Relaxed surfaces of Ru3PtAl4 (Pmmm)

Miller indices refer to the conventional cell with roughly a = 3.1 Å, b = 4.2 Å, c = 8.5 Å. A slab's termination, or an adsorbate's site, needn't be the most stable one. Unless it was free, the lattice is the bulk crystal's, which may come from another functional.

A (001) slab (4 Al, 1 Pt and 3 Ru atoms), relaxed in RPBE with the first 4 atoms held:
8
Lattice="3.0767 0 0 0 4.258 0 0 0 20.86" pbc="T T F"
Al 1.538 0 6.037
Ru 0 2.129 6.017
Ru 0 0 8.136
Al 1.538 2.129 8.136
Al 1.538 0 10.198
Ru 0 2.129 10.258
Pt 0 0 12.355
Al 1.538 2.129 12.389

A (001) slab (4 Al, 1 Pt and 3 Ru atoms), relaxed in RPBE with the first 4 atoms held:
8
Lattice="3.0767 0 0 0 4.258 0 0 0 20.86" pbc="T T F"
Al 1.538 2.129 5.932
Pt 0 0 5.983
Ru 0 2.129 8.049
Al 1.538 0 8.166
Ru 0 0 10.2
Al 1.538 2.129 10.2
Al 1.538 0 12.3
Ru 0 2.129 12.319

A (001) slab with CO added as an adsorbate (8 Al, 1 C, 1 O, 2 Pt and 6 Ru atoms), relaxed in RPBE with the first 8 atoms held:
18
Lattice="3.0767 4.258 0 -3.0767 4.258 0 0 0 20.86" pbc="T T F"
Al -1.538 2.129 5.932
Al 1.538 2.129 5.932
Pt 0 0 5.983
Pt 0 4.258 5.983
Ru 0 2.129 8.049
Ru 0 6.387 8.049
Al -1.538 4.258 8.166
Al 1.538 4.258 8.166
Al -1.508 2.129 10.196
Al 1.508 2.129 10.196
Ru 0 4.282 10.212
Ru 0 8.492 10.213
Al -1.537 4.259 12.317
Al 1.537 4.259 12.317
Ru 0 6.389 12.262
Ru 0 2.129 12.495
C 0 2.143 14.385
O 0 2.152 15.55

A (001) slab with CO added as an adsorbate (8 Al, 1 C, 1 O, 2 Pt and 6 Ru atoms), relaxed in RPBE with the first 8 atoms held:
18
Lattice="3.0767 4.258 0 -3.0767 4.258 0 0 0 20.86" pbc="T T F"
Al -1.538 2.129 5.932
Al 1.538 2.129 5.932
Pt 0 0 5.983
Pt 0 4.258 5.983
Ru 0 2.129 8.049
Ru 0 6.387 8.049
Al -1.538 4.258 8.166
Al 1.538 4.258 8.166
Al -1.537 2.13 10.14
Ru 0.001 0.001 10.219
Al 1.537 2.13 10.216
Ru -0.001 4.259 10.219
Al -1.539 4.209 12.297
Al 1.538 4.309 12.295
Ru 0.025 2.13 12.396
Ru -0.03 6.388 12.393
C -1.528 6.396 13.8
O 1.528 2.145 14.993

A (001) slab (8 Al, 2 Pt and 6 Ru atoms), relaxed in r2SCAN with the first 8 atoms held:
16
Lattice="3.0381 0 0 0 4.1995 0 0 0 29.2028" pbc="T T F"
Ru 0 0 11.421
Al 1.519 2.1 11.421
Al 1.519 0 13.451
Ru 0 2.1 13.572
Pt 0 0 15.631
Al 1.519 2.1 15.631
Ru 0 2.1 17.69
Al 1.519 0 17.811
Al 1.519 2.1 7.214
Pt 0 0 7.251
Ru 0 2.1 9.308
Al 1.519 0 9.38
Ru 0 0 19.834
Al 1.519 2.1 19.826
Al 1.519 0 21.887
Ru 0 2.1 21.931

A (010) slab (12 Al, 3 Pt and 9 Ru atoms), relaxed in r2SCAN with the first 8 atoms held:
24
Lattice="3.0381 0 0 0 8.4211 0 0 0 24.9188" pbc="T T F"
Ru 0 0 11.41
Al 1.519 2.031 11.41
Pt 0 4.211 11.41
Al 1.519 6.39 11.41
Al 1.519 0 13.509
Ru 0 2.151 13.509
Al 1.519 4.211 13.509
Ru 0 6.27 13.509
Ru 0 0 7.236
Al 1.519 2.059 7.244
Pt 0 4.211 7.216
Al 1.519 6.362 7.244
Al 1.519 0 9.316
Ru 0 2.131 9.331
Al 1.519 4.211 9.294
Ru 0 6.29 9.331
Ru 0 0 15.575
Al 1.519 2.05 15.615
Pt 0 4.211 15.61
Al 1.519 6.371 15.615
Al 1.519 0 17.653
Ru 0 2.13 17.676
Ru 0 6.291 17.676
Al 1.519 4.211 17.773

A (112) slab (20 Al, 5 Pt and 15 Ru atoms), relaxed in r2SCAN:
40
Lattice="5.1833 0 0 -1.6218 9.7545 0 0 0 22.9952" pbc="T T F"
Al 4.309 1.132 7.248
Pt -0.01 3.638 7.248
Al 2.573 3.673 7.21
Ru 1.713 1.223 7.314
Al 0.872 6.077 7.307
Ru 3.468 6.079 7.286
Al -0.802 8.531 7.334
Ru 1.788 8.475 7.253
Al 0.792 2.404 9.342
Al 0.904 9.628 9.334
Pt 3.383 2.39 9.387
Ru 1.72 4.801 9.371
Al 4.298 4.881 9.393
Ru 0.004 7.257 9.402
Al 2.588 7.283 9.388
Ru 3.487 9.751 9.423
Pt 1.622 1.15 11.498
Al 4.213 1.15 11.498
Ru -0.076 3.549 11.456
Al 2.511 3.655 11.536
Al 0.811 6.028 11.498
Ru 3.403 6.028 11.498
Al -0.889 8.4 11.459
Ru 1.697 8.506 11.539
Ru 3.318 2.304 13.572
Ru 1.618 4.798 13.594
Al 4.217 4.772 13.607
Al 2.507 7.174 13.602
Ru -0.099 7.255 13.624
Pt 3.422 9.665 13.608
Al 0.717 2.427 13.662
Al 0.83 9.651 13.653
Ru 1.531 1.078 15.681
Al 4.118 1.168 15.747
Al 2.424 3.524 15.661
Ru -0.166 3.58 15.742
Al 0.75 5.979 15.688
Ru 3.337 5.976 15.709
Pt 1.632 8.418 15.747
Al -0.951 8.382 15.785

A (011) slab (12 Al, 3 Pt and 9 Ru atoms), relaxed in r2SCAN with the first 8 atoms held:
24
Lattice="3.0381 0 0 0 9.4101 0 0 0 24.7344" pbc="T T F"
Al 1.519 2.811 10.968
Pt 0 7.516 10.968
Ru 0 0.886 11.928
Al 1.519 5.566 11.941
Ru 0 3.748 12.847
Al 1.519 8.453 12.847
Al 1.519 1.931 13.754
Ru 0 6.611 13.766
Pt 0 5.607 7.334
Al 1.519 0.763 7.423
Al 1.519 3.753 8.2
Ru 0 8.392 8.183
Ru 0 1.912 9.02
Al 1.519 6.568 9.093
Al 1.519 0.041 10.008
Ru 0 4.716 10.051
Pt 0 0.017 14.709
Al 1.519 4.695 14.716
Al 1.519 7.496 15.599
Ru 0 2.714 15.762
Ru 0 5.74 16.614
Al 1.519 0.862 16.682
Al 1.519 3.923 17.306
Ru 0 8.354 17.382
